Relaxed structures from a DFT study of SiH2(NMe2)2 adsorbed on bare Ge(100), with buckled dimers (p(2×2))

They can include metastable forms and reference structures, such as a clean host or a free molecule. Learned potentials proposed many of the starting structures, and made any amorphous part.

A slab (C4Ge56H30N2Si), relaxed in r2SCAN+rVV10 with the first 32 atoms held:
93
Lattice="11.3135 0 0 0 11.3135 0 0 0 31" pbc="T T F"
H 3.683 0.842 5.007
H 9.322 0.855 5
H 4.815 1.974 5.007
H 10.459 1.992 5
H 0.855 3.665 5
H 6.498 3.683 5.007
H 1.992 4.802 5
H 7.63 4.815 5.007
H 3.665 6.511 5
H 9.34 6.498 5.007
H 4.802 7.649 5
H 10.472 7.63 5.007
H 0.842 9.34 5.007
H 6.511 9.322 5
H 1.974 10.472 5.007
H 7.649 10.459 5
Ge 2.828 0 5.938
Ge 8.485 0 5.938
Ge 0 2.828 5.938
Ge 5.657 2.828 5.938
Ge 2.828 5.657 5.938
Ge 8.485 5.657 5.938
Ge 0 8.485 5.938
Ge 5.657 8.485 5.938
Ge 1.414 1.414 7.353
Ge 7.071 1.414 7.353
Ge 4.243 4.243 7.353
Ge 9.899 4.243 7.353
Ge 1.414 7.071 7.353
Ge 7.071 7.071 7.353
Ge 4.243 9.899 7.353
Ge 9.899 9.899 7.353
Ge 11.298 0.015 8.755
Ge 8.519 2.795 8.757
Ge 2.785 2.875 8.762
Ge 0.011 5.653 8.761
Ge 5.648 5.666 8.765
Ge 2.879 8.435 8.757
Ge 8.438 8.529 8.763
Ge 5.661 11.302 8.761
Ge 4.23 1.444 10.082
Ge 7.09 4.223 10.093
Ge 9.868 7.083 10.083
Ge 1.436 9.877 10.056
Ge 9.908 1.404 10.25
Ge 1.403 4.278 10.267
Ge 4.264 7.048 10.274
Ge 7.035 9.91 10.268
Ge 0.001 8.492 11.44
Ge 2.821 11.311 11.439
Ge 5.634 2.849 11.477
Ge 8.463 5.68 11.478
Ge 8.453 0.024 11.699
Ge 11.288 2.859 11.698
Ge 2.842 5.657 11.75
Ge 5.655 8.47 11.751
Ge 1.54 1.459 12.998
Ge 1.427 7.239 13.049
Ge 9.852 9.772 13
Ge 4.072 9.883 13.05
Ge 7.09 1.586 13.06
Ge 4.263 4.099 13.081
Ge 9.726 4.221 13.06
Ge 7.213 7.05 13.084
Ge 4.945 0.711 13.823
Ge 10.6 6.367 13.823
Ge 0.644 10.668 13.804
Ge 6.306 5.007 14.182
Ge 3.224 2.368 14.6
Ge 8.943 8.087 14.602
Ge 2.319 8.991 14.626
Ge 8.093 3.219 14.695
H 3.415 6.1 15.254
H 5.206 7.901 15.273
Si 4.468 6.837 15.981
N 5.756 5.553 16.149
H 4.341 3.988 16.38
H 7.318 6.968 16.391
H 5.998 3.58 16.868
C 5.239 4.366 16.869
H 7.723 5.312 16.886
C 6.937 6.071 16.879
N 3.932 7.356 17.507
H 2.366 5.956 17.585
H 5.28 8.967 17.583
H 5.003 4.641 17.902
H 6.654 6.307 17.91
H 3.6 9.395 17.948
H 1.887 7.619 17.965
C 2.687 6.875 18.079
C 4.369 8.621 18.074
H 2.807 6.662 19.148
H 4.579 8.515 19.144

A slab (C4Ge56H30N2Si), relaxed in r2SCAN+rVV10 with the first 32 atoms held:
93
Lattice="11.3135 0 0 0 11.3135 0 0 0 31" pbc="T T F"
H 3.683 0.842 5.007
H 9.322 0.855 5
H 4.815 1.974 5.007
H 10.459 1.992 5
H 0.855 3.665 5
H 6.498 3.683 5.007
H 1.992 4.802 5
H 7.63 4.815 5.007
H 3.665 6.511 5
H 9.34 6.498 5.007
H 4.802 7.649 5
H 10.472 7.63 5.007
H 0.842 9.34 5.007
H 6.511 9.322 5
H 1.974 10.472 5.007
H 7.649 10.459 5
Ge 2.828 0 5.938
Ge 8.485 0 5.938
Ge 0 2.828 5.938
Ge 5.657 2.828 5.938
Ge 2.828 5.657 5.938
Ge 8.485 5.657 5.938
Ge 0 8.485 5.938
Ge 5.657 8.485 5.938
Ge 1.414 1.414 7.353
Ge 7.071 1.414 7.353
Ge 4.243 4.243 7.353
Ge 9.899 4.243 7.353
Ge 1.414 7.071 7.353
Ge 7.071 7.071 7.353
Ge 4.243 9.899 7.353
Ge 9.899 9.899 7.353
Ge 11.31 0.018 8.771
Ge 2.791 2.845 8.766
Ge 8.532 2.783 8.759
Ge 0.011 5.637 8.757
Ge 5.648 5.685 8.752
Ge 2.859 8.464 8.759
Ge 8.434 8.525 8.756
Ge 5.668 11.299 8.763
Ge 4.229 1.407 10.112
Ge 7.098 4.248 10.056
Ge 9.877 7.091 10.062
Ge 1.453 9.9 10.119
Ge 4.261 7.081 10.245
Ge 9.911 1.389 10.275
Ge 1.382 4.227 10.251
Ge 7.062 9.929 10.268
Ge 5.665 2.871 11.414
Ge 11.226 8.552 11.42
Ge 8.493 5.663 11.466
Ge 2.77 0.072 11.552
Ge 2.851 5.632 11.645
Ge 0.029 2.776 11.744
Ge 5.671 8.486 11.73
Ge 8.5 11.29 11.748
Ge 7.076 1.62 12.949
Ge 1.293 7.094 12.872
Ge 4.191 4.084 13.027
Ge 9.728 4.146 13.042
Ge 7.23 7.091 13.074
Ge 9.984 9.829 13.104
Ge 1.463 1.334 13.183
Ge 4.2 9.949 13.151
Ge 6.338 4.947 13.818
Ge 10.524 6.3 13.805
Ge 1.983 9.126 14.049
Ge 5.021 0.853 14.061
H 4.23 7.204 14.533
Ge 8.01 3.244 14.63
Ge 8.973 8.055 14.619
Ge 0.315 10.939 14.644
Ge 3.159 2.477 14.663
H 6.979 10.044 14.686
H 2.864 6.36 15.287
C 3.611 7.146 15.432
H 7.715 0.134 15.486
C 6.961 10.662 15.586
N 2.962 8.442 15.682
Si 4.277 9.865 15.795
N 5.621 11.245 15.756
H 4.25 6.881 16.28
H 7.209 10.032 16.444
H 3.281 10.783 16.402
H 5.14 9.012 16.671
H 1.378 7.566 16.769
H 6.363 1.544 16.897
C 2.125 8.356 16.889
C 5.595 0.769 16.966
H 4.62 1.243 17.07
H 1.611 9.303 17.052
H 5.797 0.149 17.847
H 2.749 8.12 17.758
